Relaxed surfaces of Ca5Ga2As6 (Pbam)

Miller indices refer to the conventional cell with roughly a = 11.4 Å, b = 13.2 Å, c = 4.1 Å. A slab's termination, or an adsorbate's site, needn't be the most stable one. Unless it was free, the lattice is the bulk crystal's, which may come from another functional.

A (110) slab (48 As, 40 Ca and 16 Ga atoms), relaxed in r2SCAN with the first 58 atoms held:
104
Lattice="8.2862 0 0 0 17.4045 0 0 0 32.2407" pbc="T T F"
Ca 0 5.594 11.845
Ca 4.143 5.594 11.845
Ca 0 9.716 11.833
Ca 4.143 9.716 11.833
As 0 15.534 11.862
As 4.143 15.534 11.862
As 2.072 11.946 12.252
As 6.215 11.946 12.252
As 2.072 3.528 12.581
As 6.215 3.528 12.581
Ga 2.072 14.556 12.875
Ga 6.215 14.556 12.875
Ga 2.072 7.766 13.56
Ga 6.215 7.766 13.56
As 2.072 1.39 13.854
As 6.215 1.39 13.854
As 2.072 10.376 14.183
As 6.215 10.376 14.183
As 0 6.787 14.572
As 4.143 6.787 14.572
Ca 0 12.606 14.602
Ca 4.143 12.606 14.602
Ca 0 16.728 14.59
Ca 4.143 16.728 14.59
Ca 0 3.619 14.848
Ca 4.143 3.619 14.848
As 2.072 14.691 15.339
As 6.215 14.691 15.339
Ca 0 9.348 16.12
Ca 4.143 9.348 16.12
Ga 2.072 1.628 16.527
Ga 6.215 1.628 16.527
As 2.072 4.046 17.018
As 6.215 4.046 17.018
As 0 0.484 17.348
As 4.143 0.484 17.348
Ca 0 6.179 17.523
Ca 4.143 6.179 17.523
Ca 0 14.881 17.523
Ca 4.143 14.881 17.523
As 0 11.874 17.697
As 4.143 11.874 17.697
As 2.072 8.312 18.027
As 6.215 8.312 18.027
Ga 2.072 10.73 18.518
Ga 6.215 10.73 18.518
Ca 0 3.01 18.925
Ca 4.143 3.01 18.925
As 2.072 15.071 19.706
As 6.215 15.071 19.706
Ca 0 8.739 20.198
Ca 4.143 8.739 20.198
Ca 0 17.157 20.443
Ca 4.143 17.157 20.443
As 0 5.571 20.473
As 4.143 5.571 20.473
Ca 0 13.034 20.455
Ca 4.143 13.034 20.455
Ca 0 2.044 7.785
Ga 2.078 11.678 8.251
Ga 6.209 11.678 8.251
As 2.077 14.019 8.54
As 6.21 14.019 8.54
As 0 10.401 8.634
As 4.143 10.391 8.637
Ca 4.143 16.134 8.834
As 0 4.524 9.05
Ca 0 7.533 9.031
Ca 4.143 7.504 9.034
Ca 0 16.024 8.972
As 4.143 4.544 9.054
As 2.049 0.865 9.347
As 6.237 0.865 9.347
Ga 2.155 3.309 9.795
Ga 6.131 3.309 9.795
Ca 0 12.985 10.365
Ca 4.143 13.017 10.36
As 2.066 7.637 11.07
As 6.22 7.637 11.07
Ca 4.143 1.282 11.54
Ca 0 1.309 11.57
As 2.087 1.958 20.878
As 6.199 1.958 20.878
As 2.074 10.942 21.139
As 6.213 10.942 21.139
Ga 2.057 4.639 21.524
Ga 6.229 4.639 21.524
Ga 2.004 15.11 22.199
Ga 6.282 15.11 22.199
As 2.066 8.944 22.674
As 6.22 8.944 22.674
As 1.997 0.391 22.839
As 6.289 0.391 22.839
Ca 4.143 2.802 23.017
Ca 0 2.688 23.153
Ca 0 6.613 23.25
Ca 4.143 6.615 23.244
Ca 0 11.018 23.22
Ca 4.143 10.957 23.223
As 0 14.132 23.298
As 4.143 14.079 23.257
As 2.068 4.703 23.957
As 6.218 4.703 23.957
Ca 4.143 16.647 24.288

A (041) slab (48 As, 40 Ca and 16 Ga atoms), relaxed in r2SCAN:
104
Lattice="11.3798 0 0 0 21.1675 0 0 0 24.5479" pbc="T T F"
As 7.465 8.868 7.643
As 9.604 19.452 7.643
Ga 9.444 0.638 7.99
Ga 7.626 11.221 7.99
As 3.866 6.372 8.114
As 11.195 6.361 8.1
As 5.875 16.945 8.1
As 1.824 16.956 8.114
Ca 4.565 9.165 8.249
Ca 10.438 9.197 8.248
Ca 1.125 19.749 8.249
Ca 6.632 19.781 8.248
As 7.448 1.771 8.498
Ca 9.468 4 8.47
Ca 5.599 4.068 8.537
As 9.622 12.354 8.498
Ca 7.601 14.584 8.47
Ca 0.091 14.652 8.537
As 0.215 1.76 8.715
As 5.475 12.343 8.715
Ca 1.822 4.382 8.77
Ca 3.868 14.966 8.77
As 1.865 9.862 9.071
As 3.825 20.446 9.071
Ga 1.824 7.424 9.193
Ga 3.866 18.008 9.193
Ga 7.646 8.169 10.054
Ga 9.424 18.753 10.054
As 7.515 5.653 10.183
As 9.555 16.237 10.183
As 3.874 3.232 10.723
As 11.173 3.172 10.739
As 1.816 13.816 10.723
As 5.896 13.756 10.739
Ca 5.638 0.772 10.895
Ca 10.4 6.241 10.948
Ca 0.052 11.355 10.895
Ca 6.669 16.825 10.948
Ca 2.071 0.843 11.018
Ca 9.322 0.773 11.034
Ca 4.617 6.168 10.954
Ca 3.619 11.427 11.018
Ca 7.748 11.357 11.034
Ca 1.073 16.751 10.954
As 9.599 9.066 11.243
As 7.471 19.649 11.243
As 5.502 9.073 11.292
As 0.188 19.656 11.292
As 1.816 6.662 11.741
As 3.874 17.246 11.741
Ga 1.962 4.205 12
Ga 3.727 14.789 12
Ga 7.652 4.84 12.548
Ga 9.417 15.424 12.548
As 7.506 2.383 12.807
As 9.564 12.967 12.807
As 1.781 10.563 13.305
As 5.878 10.556 13.256
As 3.909 21.147 13.305
As 11.192 21.14 13.256
Ca 7.761 8.202 13.53
Ca 3.632 8.272 13.514
Ca 9.309 18.786 13.53
Ca 2.058 18.856 13.514
Ca 4.71 2.804 13.6
Ca 10.307 2.877 13.594
Ca 0.98 13.388 13.6
Ca 6.763 13.461 13.594
Ca 11.328 8.274 13.653
Ca 5.742 18.857 13.653
As 9.564 5.813 13.825
As 5.483 5.873 13.809
As 7.506 16.397 13.825
As 0.206 16.457 13.809
As 1.825 3.392 14.365
As 3.865 13.976 14.365
Ga 1.956 0.876 14.494
Ga 3.734 11.459 14.494
Ga 7.514 1.621 15.355
Ga 9.556 12.205 15.355
As 9.515 9.767 15.477
As 7.555 20.351 15.477
Ca 7.512 4.663 15.778
As 5.905 7.286 15.833
Ca 9.558 15.247 15.778
As 11.165 17.869 15.833
Ca 11.289 4.977 16.011
Ca 5.781 15.561 16.011
Ca 3.779 5.045 16.077
As 1.758 7.275 16.05
Ca 1.911 15.629 16.077
As 3.932 17.858 16.05
Ca 0.942 10.432 16.3
Ca 6.815 10.464 16.299
Ca 4.748 21.016 16.3
Ca 10.255 21.048 16.299
As 5.505 2.684 16.448
As 9.556 2.673 16.434
As 0.185 13.268 16.448
As 7.514 13.257 16.434
Ga 3.754 8.408 16.558
Ga 1.936 18.991 16.558
As 1.776 0.177 16.905
As 3.914 10.761 16.905

A (110) slab (24 As, 20 Ca and 8 Ga atoms), relaxed in r2SCAN with the first 25 atoms held:
52
Lattice="4.1431 0 0 0 17.4045 0 0 0 31.4597" pbc="T T F"
Ca 0 5.594 11.845
Ca 0 9.716 11.833
As 0 15.534 11.862
As 2.072 11.946 12.252
As 2.072 3.528 12.581
Ga 2.072 14.556 12.875
Ga 2.072 7.766 13.56
As 2.072 1.39 13.854
As 2.072 10.376 14.183
As 0 6.787 14.572
Ca 0 12.606 14.602
Ca 0 16.728 14.59
Ca 0 3.619 14.848
As 2.072 14.691 15.339
Ca 0 9.348 16.12
Ga 2.072 1.628 16.527
As 2.072 4.046 17.018
As 0 0.484 17.348
Ca 0 6.179 17.523
Ca 0 14.881 17.523
As 0 11.874 17.697
As 2.072 8.312 18.027
Ga 2.072 10.73 18.518
Ca 0 3.01 18.925
As 2.072 15.071 19.706
Ca 0 2.122 7.681
Ga 2.072 11.668 8.234
As 2.072 14.004 8.531
As 0 10.404 8.614
Ca 0 15.973 8.916
As 0 4.549 9.044
Ca 0 7.558 9.023
As 2.072 0.923 9.257
Ga 2.072 3.409 9.965
Ca 0 12.973 10.388
As 2.072 7.623 11.048
Ca 0 1.248 11.617
Ca 0 8.666 20.245
As 0 5.573 20.444
Ca 0 13.111 20.457
Ca 0 17.079 20.557
As 2.072 1.946 20.874
As 2.072 10.941 21.112
Ga 2.072 4.571 21.504
Ga 2.072 15.131 22.279
As 2.072 8.96 22.655
As 2.072 0.427 22.816
Ca 0 6.595 23.232
Ca 0 11.081 23.209
Ca 0 2.637 23.267
As 0 14.163 23.266
As 2.072 4.686 23.938

A (120) slab (48 As, 40 Ca and 16 Ga atoms), relaxed in r2SCAN:
104
Lattice="8.2862 0 0 0 26.2949 0 0 0 26.4183" pbc="T T F"
As 4.143 8.09 7.65
As 0 8.042 7.669
Ca 0 0.133 7.767
Ca 0 20.929 8.134
Ca 4.143 20.913 8.122
As 2.07 12.431 8.481
As 6.217 12.431 8.481
As 0 23.64 8.516
As 4.143 23.639 8.459
Ca 0 14.42 8.896
Ca 4.143 14.412 8.901
Ga 2.083 7.921 8.984
Ga 6.204 7.921 8.984
As 2.1 5.285 9.375
As 6.187 5.285 9.375
As 2.024 1.021 9.483
As 6.263 1.021 9.483
Ca 4.143 3.145 9.597
Ca 0 10.532 9.554
Ca 4.143 10.54 9.557
Ga 2.11 22.879 9.729
Ga 6.176 22.879 9.729
Ca 0 3.248 9.783
As 2.065 20.279 9.909
As 6.221 20.279 9.909
As 2.068 15.971 10.394
As 6.218 15.971 10.394
Ca 4.143 18.043 10.41
Ca 0 18.063 10.477
Ca 4.143 25.647 10.609
Ga 2.069 13.138 10.827
Ga 6.217 13.138 10.827
Ca 0 25.575 10.927
Ca 0 6.806 11.138
Ca 4.143 6.796 11.152
As 2.073 8.99 11.224
As 6.213 8.99 11.224
As 2.086 4.433 11.687
As 6.2 4.433 11.687
Ga 2.05 1.855 11.846
Ga 6.236 1.855 11.846
As 0 12.647 12.112
As 4.143 12.649 12.112
Ca 4.143 21.441 12.063
As 2.087 23.77 12.115
As 6.199 23.77 12.115
Ca 0 21.416 12.163
Ca 0 15.513 12.601
Ca 4.143 15.512 12.594
As 4.143 1.132 13.044
As 0 1.166 13.148
Ca 0 9.849 13.208
Ca 4.143 9.851 13.21
As 4.143 18.534 13.271
As 0 18.568 13.374
Ca 0 4.188 13.824
Ca 4.143 4.186 13.817
As 0 7.051 14.306
As 4.143 7.053 14.307
As 2.056 22.224 14.303
As 6.23 22.224 14.303
Ca 4.143 24.578 14.255
Ca 0 24.554 14.355
Ga 2.093 17.845 14.573
Ga 6.193 17.845 14.573
As 2.057 15.267 14.731
As 6.23 15.267 14.731
As 2.07 10.71 15.194
As 6.216 10.71 15.194
Ca 0 12.904 15.267
Ca 4.143 12.893 15.281
Ca 4.143 20.419 15.491
Ga 2.074 6.562 15.591
Ga 6.212 6.562 15.591
Ca 0 20.348 15.809
Ca 4.143 1.637 15.941
Ca 0 1.656 16.008
As 2.075 3.728 16.024
As 6.211 3.728 16.024
As 2.078 25.716 16.509
As 6.208 25.716 16.509
Ca 4.143 16.452 16.635
Ga 2.033 23.115 16.689
Ga 6.253 23.115 16.689
Ca 0 16.555 16.821
Ca 0 9.159 16.861
Ca 4.143 9.167 16.865
As 2.119 18.679 16.935
As 6.167 18.679 16.935
As 2.043 14.415 17.043
As 6.243 14.415 17.043
Ga 2.061 11.779 17.434
Ga 6.226 11.779 17.434
Ca 0 5.288 17.517
Ca 4.143 5.28 17.523
As 2.074 7.269 17.937
As 6.213 7.269 17.937
As 4.143 22.355 17.902
As 0 22.355 17.959
Ca 0 25.082 18.296
Ca 4.143 25.066 18.285
As 4.143 11.658 18.749
Ca 4.143 19.567 18.651
As 0 11.61 18.769

A (120) slab (48 As, 40 Ca and 16 Ga atoms), relaxed in r2SCAN:
104
Lattice="8.2862 0 0 0 26.2949 0 0 0 26.4183" pbc="T T F"
Ca 0 0.096 7.642
As 0 8.15 7.68
As 4.143 8.202 7.659
Ca 0 20.881 8.13
Ca 4.143 20.855 8.108
As 4.143 23.595 8.244
As 0 23.607 8.317
As 2.07 12.497 8.553
As 6.216 12.497 8.553
Ca 0 14.48 8.947
Ga 2.084 7.956 8.973
Ga 6.203 7.956 8.973
Ca 4.143 14.473 8.951
As 2.109 5.304 9.301
As 6.178 5.304 9.301
As 2.025 1.027 9.354
As 6.261 1.027 9.354
Ca 4.143 3.105 9.501
Ca 0 10.606 9.596
Ca 4.143 10.613 9.602
Ga 2.118 22.927 9.599
Ga 6.168 22.927 9.599
Ca 0 3.216 9.676
As 2.067 20.279 9.917
As 6.219 20.279 9.917
As 2.068 15.985 10.498
As 6.218 15.985 10.498
Ca 4.143 18.105 10.506
Ca 4.143 25.568 10.469
Ca 0 18.127 10.572
Ca 0 25.502 10.802
Ga 2.07 13.238 10.898
Ga 6.217 13.238 10.898
Ca 0 6.829 11.103
Ca 4.143 6.819 11.124
As 2.073 9 11.228
As 6.213 9 11.228
As 2.087 4.437 11.58
As 6.199 4.437 11.58
Ga 2.049 1.808 11.724
Ga 6.237 1.808 11.724
As 2.095 23.759 11.937
As 6.191 23.759 11.937
Ca 4.143 21.501 12.121
As 0 12.664 12.16
As 4.143 12.666 12.164
Ca 0 21.491 12.241
Ca 0 15.54 12.683
Ca 4.143 15.537 12.678
As 4.143 1.125 12.93
As 0 1.156 13.031
Ca 0 9.848 13.208
Ca 4.143 9.852 13.211
As 4.143 18.544 13.387
As 0 18.575 13.489
Ca 0 4.163 13.74
Ca 4.143 4.16 13.735
Ca 4.143 24.503 14.177
As 0 7.033 14.255
As 4.143 7.036 14.258
Ca 0 24.494 14.297
As 2.048 22.236 14.481
As 6.238 22.236 14.481
Ga 2.094 17.892 14.695
Ga 6.192 17.892 14.695
As 2.056 15.263 14.838
As 6.23 15.263 14.838
As 2.07 10.7 15.19
As 6.216 10.7 15.19
Ca 0 12.881 15.295
Ca 4.143 12.871 15.316
Ga 2.073 6.462 15.52
Ga 6.213 6.462 15.52
Ca 4.143 20.493 15.616
Ca 4.143 1.573 15.846
Ca 0 1.595 15.912
As 2.075 3.715 15.921
As 6.211 3.715 15.921
Ca 0 20.426 15.95
As 2.076 25.716 16.501
As 6.211 25.716 16.501
Ca 4.143 16.484 16.742
Ca 0 9.087 16.817
Ca 4.143 9.094 16.822
Ga 2.025 23.067 16.819
Ga 6.261 23.067 16.819
Ca 0 16.595 16.918
As 2.034 14.396 17.118
As 6.252 14.396 17.118
As 2.118 18.673 17.064
As 6.168 18.673 17.064
Ga 2.059 11.744 17.446
Ga 6.227 11.744 17.446
Ca 0 5.227 17.467
Ca 4.143 5.22 17.471
As 2.073 7.202 17.865
As 6.213 7.202 17.865
As 4.143 22.388 18.101
As 0 22.4 18.174
Ca 0 25.14 18.31
Ca 4.143 25.114 18.288
As 4.143 11.55 18.738
As 0 11.498 18.76
Ca 4.143 19.604 18.776

A (010) slab (24 As, 20 Ca and 8 Ga atoms), relaxed in r2SCAN:
52
Lattice="8.2862 0 0 0 11.3798 0 0 0 28.1888" pbc="T T F"
Ca 0 5.696 7.835
Ca 0 1.876 8.025
Ca 4.143 2 8.047
As 2.088 0.012 8.697
As 6.198 0.012 8.697
As 2.015 3.918 8.752
As 6.272 3.918 8.752
As 4.143 7.536 9.864
As 0 7.491 10.004
Ga 2.04 1.859 10.36
Ga 6.246 1.859 10.36
Ca 4.143 4.75 10.614
Ca 0 10.402 10.596
Ca 4.143 10.416 10.586
Ca 0 4.613 10.914
Ga 2.126 7.722 11.288
Ga 6.16 7.722 11.288
As 4.143 1.972 11.738
As 0 1.864 11.829
As 2.066 9.666 12.776
As 6.22 9.666 12.776
As 2.089 5.516 12.894
As 6.197 5.516 12.894
Ca 4.143 7.734 13.806
Ca 0 7.714 13.857
Ca 4.143 0.035 14.052
Ca 0 11.345 14.136
Ca 4.143 3.666 14.332
Ca 0 3.646 14.383
As 2.054 5.864 15.295
As 6.232 5.864 15.295
As 2.077 1.714 15.412
As 6.209 1.714 15.412
As 4.143 9.516 16.36
As 0 9.408 16.451
Ga 2.017 3.658 16.901
Ga 6.269 3.658 16.901
Ca 4.143 6.767 17.274
Ca 0 0.964 17.603
Ca 4.143 0.978 17.593
Ca 0 6.63 17.575
Ga 2.103 9.521 17.829
Ga 6.183 9.521 17.829
As 4.143 3.889 18.185
As 0 3.843 18.325
As 2.128 7.462 19.437
As 6.158 7.462 19.437
As 2.055 11.368 19.492
As 6.231 11.368 19.492
Ca 0 9.38 20.142
Ca 4.143 9.504 20.164
Ca 4.143 5.684 20.354
